Relaxed structures from a DFT study of TiCl3 adsorbed on Si-terminated C54-TiSi2(111) precovered with 13.2 Si per nm²

They can include metastable forms and reference structures, such as a clean host or a free molecule. Learned potentials proposed many of the starting structures, and made any amorphous part.

A slab (Cl3Si66Ti25), relaxed in rev-vdW-DF2 with the first 30 atoms held:
94
Lattice="11.8869 0 0 -3.2621 11.4608 0 0 0 25" pbc="T T F"
Si 0.07 2.651 6
Si 6.014 2.651 6
Si 2.945 6.471 6
Si 8.889 6.471 6
Si -0.123 10.292 6
Si 5.82 10.292 6
Si 3.042 1.896 6.934
Si 8.986 1.896 6.934
Si -0.026 5.716 6.934
Si 5.917 5.716 6.934
Si 2.849 9.536 6.934
Si 8.792 9.536 6.934
Ti 5.072 0.384 7.256
Ti 11.016 0.384 7.256
Ti 2.004 4.204 7.256
Ti 7.947 4.204 7.256
Ti -1.065 8.024 7.256
Ti 4.879 8.024 7.256
Ti -0.968 3.448 8.19
Ti 4.975 3.448 8.19
Ti 1.907 7.269 8.19
Ti 7.85 7.269 8.19
Ti -1.162 11.089 8.19
Ti 4.782 11.089 8.19
Si 1.062 1.936 8.512
Si 7.005 1.936 8.512
Si 3.937 5.757 8.512
Si 9.88 5.757 8.512
Si 0.868 9.577 8.512
Si 6.812 9.577 8.512
Si 3.995 1.194 9.435
Si 9.946 1.194 9.441
Si 0.938 5.007 9.413
Si 6.886 5.009 9.424
Si -2.123 8.849 9.423
Si 3.82 8.837 9.42
Si 2.905 3.445 9.703
Si 8.856 3.438 9.701
Si -0.174 7.256 9.658
Si 5.792 7.26 9.7
Si 2.707 11.088 9.699
Si 8.658 11.097 9.73
Si 2.852 6.472 10.632
Si 8.787 6.49 10.648
Si -0.029 2.644 10.711
Si 5.94 2.656 10.66
Si -0.235 10.322 10.663
Si 5.713 10.277 10.674
Ti -1.07 4.963 10.957
Ti 4.912 4.982 11.013
Ti 1.8 8.761 10.957
Ti 7.776 8.787 11.01
Ti 7.987 1.121 11.095
Ti 2.028 1.182 11.063
Ti 4.944 0.411 11.937
Ti 7.837 4.21 11.93
Ti 1.893 4.257 11.95
Ti 4.732 8.015 11.911
Ti -1.161 8.08 11.873
Ti 10.848 0.371 12.01
Si 3.955 2.813 12.129
Si 0.794 6.532 12.052
Si 3.668 10.314 12.126
Si 9.863 2.724 12.194
Si 6.795 6.58 12.203
Si -2.212 10.421 12.202
Si 9.777 5.829 13.075
Si 0.803 9.574 13.114
Si 3.87 5.853 13.171
Si 6.685 9.446 13.161
Si 7.009 1.975 13.274
Si 1.257 2.183 13.335
Si 2.858 0.331 13.516
Si 5.831 4.174 13.491
Si -0.288 4.404 13.489
Si 8.788 8.04 13.457
Si 2.616 8.083 13.486
Si 8.703 0.348 13.783
Si 4.823 1.859 14.22
Si 10.955 2.162 14.28
Si 1.438 5.909 14.345
Si 4.396 9.504 14.347
Si 7.761 5.657 14.372
Si -1.205 9.545 14.38
Si 2.807 3.964 14.535
Si 5.688 7.413 14.512
Si 7.632 11.11 14.664
Si 4.865 5.184 15.411
Si 7.63 8.655 15.434
Si 2.82 1.76 15.646
Ti 9.659 1.251 16.368
Cl 8.398 3.116 16.45
Cl 5.137 11.045 17.195
Cl 11.42 1.518 17.689

A slab (Cl3Si66Ti25), relaxed in rev-vdW-DF2 with the first 30 atoms held:
94
Lattice="11.8869 0 0 -3.2621 11.4608 0 0 0 25" pbc="T T F"
Si 0.07 2.651 6
Si 6.014 2.651 6
Si 2.945 6.471 6
Si 8.889 6.471 6
Si -0.123 10.292 6
Si 5.82 10.292 6
Si 3.042 1.896 6.934
Si 8.986 1.896 6.934
Si -0.026 5.716 6.934
Si 5.917 5.716 6.934
Si 2.849 9.536 6.934
Si 8.792 9.536 6.934
Ti 5.072 0.384 7.256
Ti 11.016 0.384 7.256
Ti 2.004 4.204 7.256
Ti 7.947 4.204 7.256
Ti -1.065 8.024 7.256
Ti 4.879 8.024 7.256
Ti -0.968 3.448 8.19
Ti 4.975 3.448 8.19
Ti 1.907 7.269 8.19
Ti 7.85 7.269 8.19
Ti -1.162 11.089 8.19
Ti 4.782 11.089 8.19
Si 1.062 1.936 8.512
Si 7.005 1.936 8.512
Si 3.937 5.757 8.512
Si 9.88 5.757 8.512
Si 0.868 9.577 8.512
Si 6.812 9.577 8.512
Si 4.012 1.195 9.431
Si 9.951 1.179 9.426
Si 0.946 5.012 9.417
Si 6.882 5.011 9.43
Si -2.134 8.836 9.435
Si 3.813 8.831 9.431
Si 2.92 3.446 9.717
Si 8.852 3.429 9.683
Si -0.169 7.259 9.679
Si 5.791 7.264 9.718
Si 2.71 11.08 9.699
Si 8.658 11.086 9.723
Si 2.842 6.473 10.644
Si 8.789 6.487 10.647
Si -0.033 2.645 10.65
Si 5.914 2.666 10.662
Si -0.206 10.316 10.652
Si 5.71 10.278 10.67
Ti -1.068 4.948 10.949
Ti 7.947 1.123 10.983
Ti 2.032 1.159 11.019
Ti 4.897 4.981 11.027
Ti 1.803 8.772 10.995
Ti 7.766 8.796 11.035
Ti 4.954 0.433 11.939
Ti 1.877 4.24 11.934
Ti 7.851 4.229 11.893
Ti 4.739 8.032 11.948
Ti -1.164 8.07 11.913
Ti 10.895 0.379 12.008
Si 9.829 2.707 12.126
Si 0.802 6.521 12.106
Si 3.922 2.807 12.249
Si 6.789 6.585 12.211
Si 3.681 10.339 12.17
Si -2.19 10.421 12.195
Si 6.973 1.964 13.146
Si 1.004 2.066 13.135
Si 9.832 5.78 13.09
Si 3.872 5.845 13.214
Si 0.838 9.646 13.174
Si 6.761 9.617 13.271
Si 2.946 0.393 13.537
Si 5.888 4.174 13.47
Si -0.284 4.271 13.483
Si 8.746 7.941 13.454
Si 2.606 8.083 13.524
Si 8.771 0.483 13.55
Si 10.781 1.936 14.319
Si 1.519 5.788 14.336
Si -1.268 9.465 14.339
Si 4.915 1.87 14.388
Si 7.794 5.62 14.351
Si 4.486 9.586 14.369
Si 5.723 7.414 14.519
Si 2.875 3.781 14.564
Si 8.557 10.973 14.58
Si 1.942 1.624 15.335
Si 4.879 5.109 15.41
Si 7.703 8.681 15.441
Ti -0.253 1.044 16.782
Cl 9.494 0.389 17.025
Cl -0.086 3.145 17.523
Cl -2.302 11.088 17.99

A slab (Cl3Si66Ti25), relaxed in rev-vdW-DF2 with the first 30 atoms held:
94
Lattice="11.8869 0 0 -3.2621 11.4608 0 0 0 25" pbc="T T F"
Si 0.07 2.651 6
Si 6.014 2.651 6
Si 2.945 6.471 6
Si 8.889 6.471 6
Si -0.123 10.292 6
Si 5.82 10.292 6
Si 3.042 1.896 6.934
Si 8.986 1.896 6.934
Si -0.026 5.716 6.934
Si 5.917 5.716 6.934
Si 2.849 9.536 6.934
Si 8.792 9.536 6.934
Ti 5.072 0.384 7.256
Ti 11.016 0.384 7.256
Ti 2.004 4.204 7.256
Ti 7.947 4.204 7.256
Ti -1.065 8.024 7.256
Ti 4.879 8.024 7.256
Ti -0.968 3.448 8.19
Ti 4.975 3.448 8.19
Ti 1.907 7.269 8.19
Ti 7.85 7.269 8.19
Ti -1.162 11.089 8.19
Ti 4.782 11.089 8.19
Si 1.062 1.936 8.512
Si 7.005 1.936 8.512
Si 3.937 5.757 8.512
Si 9.88 5.757 8.512
Si 0.868 9.577 8.512
Si 6.812 9.577 8.512
Si 4.005 1.205 9.426
Si 9.955 1.191 9.439
Si 0.933 5.008 9.414
Si 6.882 5.006 9.432
Si -2.126 8.845 9.424
Si 3.801 8.843 9.406
Si 8.861 3.438 9.735
Si 2.906 3.452 9.704
Si -0.173 7.266 9.672
Si 5.766 7.273 9.674
Si 2.705 11.092 9.682
Si 8.658 11.086 9.712
Si 2.847 6.486 10.627
Si 8.833 6.503 10.641
Si 5.711 10.273 10.641
Si -0.038 2.63 10.716
Si 5.945 2.672 10.665
Si -0.212 10.327 10.65
Ti 7.971 1.125 11.022
Ti 2.039 1.171 11.049
Ti -1.067 4.955 10.973
Ti 4.895 4.983 11.039
Ti 1.803 8.784 10.97
Ti 7.773 8.772 11.019
Ti 4.955 0.428 11.904
Ti 4.716 8.032 11.92
Ti -1.17 8.083 11.913
Ti 10.851 0.351 11.973
Ti 1.907 4.248 11.96
Ti 7.854 4.21 12.012
Si 6.769 6.591 11.995
Si 3.948 2.796 12.136
Si 0.805 6.541 12.078
Si 3.684 10.345 12.113
Si -2.223 10.414 12.169
Si 9.865 2.706 12.327
Si 9.854 5.801 13.14
Si 0.828 9.677 13.12
Si 7.044 1.958 13.246
Si 3.87 5.894 13.201
Si 6.736 9.563 13.188
Si 1.18 2.12 13.261
Si -0.216 4.319 13.43
Si 8.724 0.297 13.53
Si 2.918 0.385 13.488
Si 5.778 4.15 13.542
Si 8.766 7.975 13.502
Si 2.577 8.121 13.485
Si 7.629 5.738 14.141
Si 4.874 1.856 14.25
Si 1.557 5.918 14.329
Si 11.038 1.657 14.432
Si -1.251 9.552 14.358
Si 4.385 9.58 14.362
Si 2.84 3.839 14.495
Si 5.65 7.483 14.458
Si 8.478 10.861 14.523
Ti 9.836 3.813 15.209
Si 4.768 5.244 15.437
Si 7.61 8.758 15.432
Si 2.835 1.645 15.617
Cl 8.283 2.411 16.174
Cl 8.21 5.624 16.238
Cl -0.559 4.332 16.782
